Relaxed structures: Ge/Si0.90625Sn0.09375 on Si0.75Ge0.25(001)

Each layer is strained to the substrate's lattice, and an alloy is one quasirandom cell.

A superlattice of the two layers (Ge48Si45Sn3), relaxed in r2SCAN:
96
Lattice="7.7584 0 0 0 7.7584 0 0 0 34.0156" pbc="T T T"
Ge 3.886 0.006 0.653
Ge 3.89 3.878 0.662
Ge 7.745 3.89 0.688
Ge 7.749 7.753 0.676
Ge 5.812 0.002 2.132
Ge 1.944 3.885 2.12
Ge 5.811 3.88 2.143
Ge 1.944 7.755 2.117
Ge 1.941 1.94 3.57
Ge 5.816 1.938 3.586
Ge 1.945 5.821 3.578
Ge 5.812 5.822 3.586
Ge 0.003 1.939 5.03
Ge 3.875 1.939 5.034
Ge 0.001 5.82 5.029
Ge 3.877 5.82 5.041
Ge 0.001 0 6.486
Ge 3.877 0.002 6.491
Ge 0.001 3.88 6.485
Ge 3.878 3.878 6.489
Ge 1.938 0 7.942
Ge 5.82 0.001 7.941
Ge 1.938 3.879 7.942
Ge 5.82 3.878 7.941
Ge 1.939 1.939 9.395
Ge 5.819 1.939 9.396
Ge 1.939 5.819 9.394
Ge 5.819 5.819 9.395
Ge 3.878 1.938 10.85
Ge 0.002 5.819 10.849
Ge 3.878 5.819 10.849
Ge 0.001 1.938 10.85
Ge 0.004 3.879 12.3
Ge 3.876 3.879 12.302
Ge 0.002 7.757 12.305
Ge 3.878 7.757 12.306
Ge 5.82 3.879 13.746
Ge 1.939 3.878 13.762
Ge 1.939 7.757 13.764
Ge 5.82 7.756 13.756
Ge 1.939 1.939 15.219
Ge 5.82 1.944 15.197
Ge 1.938 5.816 15.218
Ge 5.822 5.811 15.203
Ge 3.892 1.942 16.664
Ge 7.747 1.942 16.668
Ge 3.888 5.81 16.663
Ge 7.751 5.811 16.674
Si 3.899 7.755 18.048
Si 7.74 0 18.06
Si 3.887 3.877 18.071
Si 7.752 3.873 18.081
Si 1.946 0.002 19.355
Si 1.946 3.869 19.413
Si 5.814 3.879 19.443
Si 5.814 7.75 19.439
Si 1.955 1.903 20.74
Si 1.942 5.846 20.712
Si 5.806 1.934 20.798
Si 5.816 5.815 20.815
Si 0.029 1.909 22.092
Si 0.053 5.835 22.112
Si 3.825 5.835 22.12
Si 3.853 1.91 22.154
Si 0.144 3.857 23.389
Si 3.732 3.888 23.44
Si 0.031 0.008 23.496
Si 3.854 7.733 23.545
Sn 5.839 3.957 24.823
Si 5.846 7.686 24.825
Si 1.918 0.019 24.933
Si 1.912 3.852 24.923
Si 1.828 5.816 26.236
Si 5.952 5.944 26.339
Si 1.931 1.936 26.362
Sn 5.806 1.832 26.479
Si 0.04 5.85 27.761
Sn 3.861 5.843 27.759
Si 0.14 1.93 27.879
Si 3.722 1.924 27.896
Si 0.027 3.908 29.16
Si 0.058 7.746 29.203
Si 3.824 0.089 29.316
Si 3.852 3.798 29.271
Si 5.843 0.024 30.547
Si 5.842 3.861 30.542
Si 1.914 3.895 30.598
Si 1.913 7.752 30.655
Si 5.851 1.944 31.931
Si 5.82 5.82 31.891
Si 1.908 1.956 31.962
Si 1.934 5.809 31.976
Si 3.886 1.948 33.263
Si 7.751 1.948 33.322
Si 3.897 5.816 33.278
Si 7.737 5.815 33.287
